Relaxed surfaces of TaRhSi (Pnma)

Miller indices refer to the conventional cell with roughly a = 6.4 Å, b = 3.7 Å, c = 7.3 Å. A slab's termination, or an adsorbate's site, needn't be the most stable one. Unless it was free, the lattice is the bulk crystal's, which may come from another functional.

A (210) slab (16 Rh, 16 Si and 16 Ta atoms), relaxed in RPBE:
48
Lattice="7.3751 0 0 0 9.9342 0 0 0 23.6514" pbc="T T F"
Si 0.89 0.321 7.415
Si 2.798 5.288 7.415
Ta 2.344 2.719 7.876
Ta 1.343 7.686 7.876
Rh 0.511 4.872 8.1
Rh 3.177 9.839 8.1
Rh 6.974 2.198 8.269
Rh 4.089 7.165 8.269
Si 4.661 1.726 8.622
Si 6.401 6.693 8.622
Ta 4.971 4.369 8.708
Ta 6.092 9.336 8.708
Si 0.869 3.279 9.977
Si 2.819 8.246 9.977
Ta 1.274 0.594 10.117
Ta 2.414 5.561 10.117
Rh 3.196 2.738 10.487
Rh 0.491 7.705 10.487
Rh 4.172 0.129 10.698
Rh 6.891 5.097 10.698
Ta 6.046 2.24 11.045
Ta 5.017 7.207 11.045
Si 4.597 4.56 11.309
Si 6.466 9.527 11.309
Si 2.778 1.2 12.342
Si 0.909 6.167 12.342
Ta 1.33 3.52 12.606
Ta 2.358 8.487 12.606
Rh 0.485 0.664 12.953
Rh 3.203 5.631 12.953
Rh 4.179 3.022 13.164
Rh 6.884 7.989 13.164
Ta 4.961 0.199 13.535
Ta 6.101 5.166 13.535
Si 6.506 2.481 13.675
Si 4.556 7.448 13.675
Ta 2.404 1.391 14.943
Ta 1.284 6.359 14.943
Si 2.714 4.034 15.029
Si 0.974 9.001 15.029
Rh 0.401 3.562 15.382
Rh 3.286 8.529 15.382
Rh 6.864 0.888 15.552
Rh 4.198 5.855 15.552
Ta 5.031 3.041 15.776
Ta 6.032 8.008 15.776
Si 4.577 0.472 16.236
Si 6.486 5.439 16.236

A (210) slab with OH added as an adsorbate (1 H, 1 O, 16 Rh, 16 Si and 16 Ta atoms), relaxed in RPBE with the first 24 atoms held:
50
Lattice="7.3751 0 0 0 9.9342 0 0 0 23.6514" pbc="T T F"
Si 0.89 0.321 6.165
Si 2.798 5.288 6.165
Ta 2.344 2.719 6.626
Ta 1.343 7.686 6.626
Rh 0.511 4.872 6.85
Rh 3.177 9.839 6.85
Rh 6.974 2.198 7.019
Rh 4.089 7.165 7.019
Si 4.661 1.726 7.372
Si 6.401 6.693 7.372
Ta 4.971 4.369 7.458
Ta 6.092 9.336 7.458
Si 0.869 3.279 8.727
Si 2.819 8.246 8.727
Ta 1.274 0.594 8.867
Ta 2.414 5.561 8.867
Rh 3.196 2.738 9.237
Rh 0.491 7.705 9.237
Rh 4.172 0.129 9.448
Rh 6.891 5.097 9.448
Ta 6.046 2.24 9.795
Ta 5.017 7.207 9.795
Si 4.597 4.56 10.059
Si 6.466 9.527 10.059
Si 2.769 1.203 11.088
Si 0.903 6.162 11.087
Ta 1.301 3.506 11.374
Ta 2.359 8.495 11.354
Rh 0.47 0.677 11.704
Rh 3.198 5.618 11.696
Rh 4.175 3.016 11.93
Rh 6.884 7.984 11.906
Ta 4.954 0.188 12.253
Ta 6.096 5.129 12.276
Si 4.555 7.43 12.408
Si 6.465 2.482 12.49
Ta 2.406 1.377 13.691
Ta 1.319 6.366 13.671
Si 2.754 4.019 13.764
Si 0.947 9.018 13.758
Rh 3.249 8.504 14.096
Rh 0.408 3.574 14.165
Rh 6.851 0.914 14.313
Rh 4.203 5.877 14.283
Ta 6.027 8.018 14.5
Ta 5.001 3.04 14.847
Si 4.576 0.392 14.936
Si 6.528 5.499 14.928
O 4.801 3.274 16.72
H 4.347 3.872 17.329

A (112) slab (16 Rh, 16 Si and 16 Ta atoms), relaxed in RPBE:
48
Lattice="7.468 0 0 -3.6369 9.8457 0 0 0 23.5354" pbc="T T F"
Si -0.879 4.622 7.415
Si 2.124 2.16 7.542
Rh 0.551 6.622 7.629
Ta 4.16 3.935 8.026
Rh -2.256 9.843 8.112
Rh 4.244 1.133 8.167
Ta 2.514 8.845 8.191
Ta -0.586 2.104 8.396
Si 2.819 6.179 8.433
Si -0.135 8.711 8.41
Ta -2.1 6.75 8.542
Rh 1.373 4.149 8.587
Rh -1.147 4.474 9.921
Si 0.128 0.039 10.095
Si 4.836 2.524 10.053
Ta 0.745 6.655 10.241
Ta 2.252 1.757 10.288
Rh 3.511 7.539 10.477
Rh -1.372 8.735 10.56
Ta 3.488 4.728 10.75
Ta 1.338 9.653 10.67
Si 0.949 4.014 11.028
Rh -0.508 2.058 11.192
Si -1.826 6.443 11.176
Rh 4.339 2.263 12.344
Si 2.02 7.724 12.359
Si 2.882 0.307 12.507
Ta -3.294 9.439 12.785
Ta -1.144 4.513 12.865
Rh 1.566 5.431 12.975
Rh 4.151 6.628 13.058
Ta 1.579 2.564 13.247
Ta -0.551 7.511 13.294
Si 3.703 4.282 13.441
Si 6.463 1.797 13.482
Rh 1.341 9.692 13.615
Rh 2.458 0.172 14.949
Ta 2.294 7.417 14.994
Ta 4.417 2.217 15.139
Si 0.33 5.456 15.125
Si -2.625 7.988 15.102
Ta 5.148 5.322 15.345
Rh -0.412 3.189 15.368
Rh 2.451 4.324 15.423
Ta 7.14 0.386 15.509
Rh -0.357 7.545 15.906
Si 1.707 2.162 15.994
Si 1.073 9.545 16.121

A (112) slab with OH added as an adsorbate (1 H, 1 O, 16 Rh, 16 Si and 16 Ta atoms), relaxed in RPBE with the first 24 atoms held:
50
Lattice="7.468 0 0 -3.6369 9.8457 0 0 0 23.5354" pbc="T T F"
Si -0.879 4.622 6.165
Si 2.124 2.16 6.292
Rh 0.551 6.622 6.379
Ta 4.16 3.935 6.776
Rh 4.244 1.133 6.917
Ta 2.514 8.845 6.941
Rh -2.256 9.843 6.862
Ta -0.586 2.104 7.146
Si 2.819 6.179 7.183
Si -0.135 8.711 7.16
Rh 1.373 4.149 7.337
Ta -2.1 6.75 7.292
Rh -1.147 4.474 8.671
Si 0.128 0.039 8.845
Si 4.836 2.524 8.803
Ta 2.252 1.757 9.038
Ta 0.745 6.655 8.991
Rh 3.511 7.539 9.227
Rh -1.372 8.735 9.31
Ta 1.338 9.653 9.42
Ta 3.488 4.728 9.5
Si 0.949 4.014 9.778
Rh -0.508 2.058 9.942
Si -1.826 6.443 9.926
Rh 4.338 2.283 11.11
Si 2.026 7.735 11.107
Si 2.898 0.312 11.249
Ta -3.284 9.443 11.531
Ta -1.14 4.505 11.609
Rh 1.576 5.442 11.682
Rh 4.154 6.616 11.795
Ta 1.59 2.562 11.986
Ta -0.549 7.522 12.024
Si 6.445 1.79 12.232
Si 3.717 4.292 12.244
Rh 1.353 9.696 12.373
Rh 2.492 0.164 13.691
Ta 2.318 7.399 13.731
Si 0.287 5.495 13.8
Si -2.601 7.975 13.835
Ta 4.423 2.238 13.98
Rh -0.277 3.157 14.031
Rh 2.344 4.359 14.133
Ta 7.18 0.36 14.238
Ta 5.147 5.324 14.18
Si 1.769 2.146 14.728
Rh -0.354 7.553 14.676
Si 1.105 9.531 14.866
O 4.97 3.717 15.539
H 5.727 3.466 16.107

A (112) slab with OH added as an adsorbate (1 H, 1 O, 16 Rh, 16 Si and 16 Ta atoms), relaxed in RPBE with the first 24 atoms held:
50
Lattice="7.468 0 0 -3.6369 9.8457 0 0 0 23.5354" pbc="T T F"
Si -0.879 4.622 6.165
Si 2.124 2.16 6.292
Rh 0.551 6.622 6.379
Ta 4.16 3.935 6.776
Rh 4.244 1.133 6.917
Ta 2.514 8.845 6.941
Rh -2.256 9.843 6.862
Ta -0.586 2.104 7.146
Si 2.819 6.179 7.183
Si -0.135 8.711 7.16
Rh 1.373 4.149 7.337
Ta -2.1 6.75 7.292
Rh -1.147 4.474 8.671
Si 0.128 0.039 8.845
Si 4.836 2.524 8.803
Ta 2.252 1.757 9.038
Ta 0.745 6.655 8.991
Rh 3.511 7.539 9.227
Rh -1.372 8.735 9.31
Ta 1.338 9.653 9.42
Ta 3.488 4.728 9.5
Si 0.949 4.014 9.778
Rh -0.508 2.058 9.942
Si -1.826 6.443 9.926
Rh 4.332 2.284 11.104
Si 2.025 7.724 11.105
Si 2.884 0.308 11.252
Ta -3.299 9.445 11.527
Ta -1.132 4.495 11.576
Rh 1.58 5.429 11.703
Rh 4.165 6.608 11.795
Ta 1.59 2.576 11.993
Ta -0.553 7.503 12.028
Si 6.457 1.796 12.234
Si 3.743 4.319 12.28
Rh 1.34 9.696 12.356
Rh 2.451 0.156 13.685
Ta 2.287 7.383 13.717
Si 0.235 5.461 13.789
Si -2.616 7.955 13.813
Ta 4.398 2.195 13.883
Rh -0.412 3.174 14.096
Ta 7.156 0.359 14.248
Rh 2.342 4.32 14.161
Ta 5.061 5.318 14.435
Si 1.684 2.139 14.748
Rh -0.339 7.551 14.657
Si 1.081 9.533 14.846
O 4.91 5.142 16.315
H 4.792 4.513 17.038
